Relaxed surfaces of SrCuSb2 (Pnma)

Miller indices refer to the conventional cell with roughly a = 22.0 Å, b = 4.4 Å, c = 4.4 Å. A slab's termination, or an adsorbate's site, needn't be the most stable one. Unless it was free, the lattice is the bulk crystal's, which may come from another functional.

A (100) slab (4 Cu, 8 Sb and 4 Sr atoms), relaxed in RPBE with the first 9 atoms held:
16
Lattice="4.5022 0 0 0 4.5686 0 0 0 34.4913" pbc="T T F"
Sb 3.377 3.546 11.785
Cu 3.377 1.262 13.199
Cu 1.126 3.547 13.223
Sb 1.126 1.261 14.637
Sr 3.377 3.549 15.874
Sb 3.377 1.322 18.617
Sb 1.126 3.247 18.722
Sr 1.126 1.02 21.464
Sb 3.377 3.307 22.702
Sb 3.377 0.836 7.568
Sb 1.126 3.607 7.845
Sr 1.126 1.273 10.576
Cu 3.377 1.024 24.135
Cu 1.126 3.307 24.14
Sb 1.126 1.026 25.765
Sr 3.377 3.31 26.494

A (100) slab with OH added as an adsorbate (8 Cu, 1 H, 1 O, 16 Sb and 8 Sr atoms), relaxed in RPBE with the first 24 atoms held:
34
Lattice="4.5022 4.5686 0 -4.5022 4.5686 0 0 0 34.4913" pbc="T T F"
Sb -1.126 5.404 6.318
Sb 3.377 5.404 6.318
Sb -3.377 3.607 6.595
Sb 1.126 3.607 6.595
Sr 1.126 1.273 9.326
Sr 1.126 5.841 9.326
Sb -1.126 3.546 10.535
Sb 3.377 3.546 10.535
Cu -1.126 1.262 11.949
Cu -1.126 5.831 11.949
Cu -3.377 3.547 11.973
Cu 1.126 3.547 11.973
Sb 1.126 1.261 13.387
Sb 1.126 5.83 13.387
Sr -1.126 3.549 14.624
Sr 3.377 3.549 14.624
Sb -1.126 1.322 17.367
Sb -1.126 5.89 17.367
Sb 1.126 3.247 17.472
Sb 1.126 7.815 17.472
Sr -3.377 5.588 20.214
Sr 1.126 5.588 20.214
Sb -1.126 3.307 21.452
Sb -1.126 7.876 21.452
Cu 1.126 7.818 22.845
Cu 1.126 3.263 22.9
Cu -1.115 5.598 22.883
Cu 3.366 5.598 22.883
Sb -3.377 5.428 24.351
Sb 1.126 5.682 24.385
Sr -0.851 3.28 25.535
Sr 3.102 3.28 25.535
O 1.126 3.258 27.042
H 1.126 2.648 27.796

A (100) slab with OH added as an adsorbate (8 Cu, 1 H, 1 O, 16 Sb and 8 Sr atoms), relaxed in RPBE with the first 26 atoms held:
34
Lattice="4.5022 4.5686 0 -4.5022 4.5686 0 0 0 34.4913" pbc="T T F"
Sr -1.126 3.31 6.747
Sr -1.126 7.879 6.747
Sb -3.377 5.594 7.476
Sb 1.126 5.594 7.476
Cu 1.126 3.307 9.101
Cu -1.126 5.592 9.106
Cu 3.377 5.592 9.106
Cu 1.126 7.876 9.101
Sb -1.126 3.307 10.539
Sb -1.126 7.876 10.539
Sr -3.377 5.588 11.777
Sr 1.126 5.588 11.777
Sb 1.126 3.247 14.52
Sb 1.126 7.815 14.52
Sb -1.126 1.322 14.624
Sb -1.126 5.89 14.624
Sr -1.126 3.549 17.367
Sr 3.377 3.549 17.367
Sb 1.126 1.261 18.605
Sb 1.126 5.83 18.605
Cu -1.126 1.262 20.043
Cu -3.377 3.547 20.018
Cu 1.126 3.547 20.018
Cu -1.126 5.831 20.043
Sb -1.126 3.546 21.456
Sb 3.377 3.546 21.456
Sr 1.063 1.24 22.734
Sr 1.182 5.812 22.836
O -1.12 1.527 24.228
H -1.093 2.501 24.346
Sb 1.38 3.38 25.703
Sb -3.351 3.652 25.659
Sb -1.403 5.704 25.781
Sb 3.434 5.323 26.275

A (100) slab (8 Cu, 16 Sb and 8 Sr atoms), relaxed in RPBE with the first 24 atoms held:
32
Lattice="4.5022 4.5686 0 -4.5022 4.5686 0 0 0 34.4913" pbc="T T F"
Sb -1.126 5.404 6.318
Sb 3.377 5.404 6.318
Sb -3.377 3.607 6.595
Sb 1.126 3.607 6.595
Sr 1.126 1.273 9.326
Sr 1.126 5.841 9.326
Sb -1.126 3.546 10.535
Sb 3.377 3.546 10.535
Cu -1.126 1.262 11.949
Cu -1.126 5.831 11.949
Cu -3.377 3.547 11.973
Cu 1.126 3.547 11.973
Sb 1.126 1.261 13.387
Sb 1.126 5.83 13.387
Sr -1.126 3.549 14.624
Sr 3.377 3.549 14.624
Sb -1.126 1.322 17.367
Sb -1.126 5.89 17.367
Sb 1.126 3.247 17.472
Sb 1.126 7.815 17.472
Sr -3.377 5.588 20.214
Sr 1.126 5.588 20.214
Sb -1.126 3.307 21.452
Sb -1.126 7.876 21.452
Cu 1.126 3.308 22.89
Cu -1.124 5.587 22.887
Cu 3.375 5.587 22.887
Cu 1.126 7.871 22.89
Sb -3.377 5.589 24.51
Sb 1.126 5.588 24.514
Sr -1.125 3.304 25.249
Sr -1.126 7.873 25.249
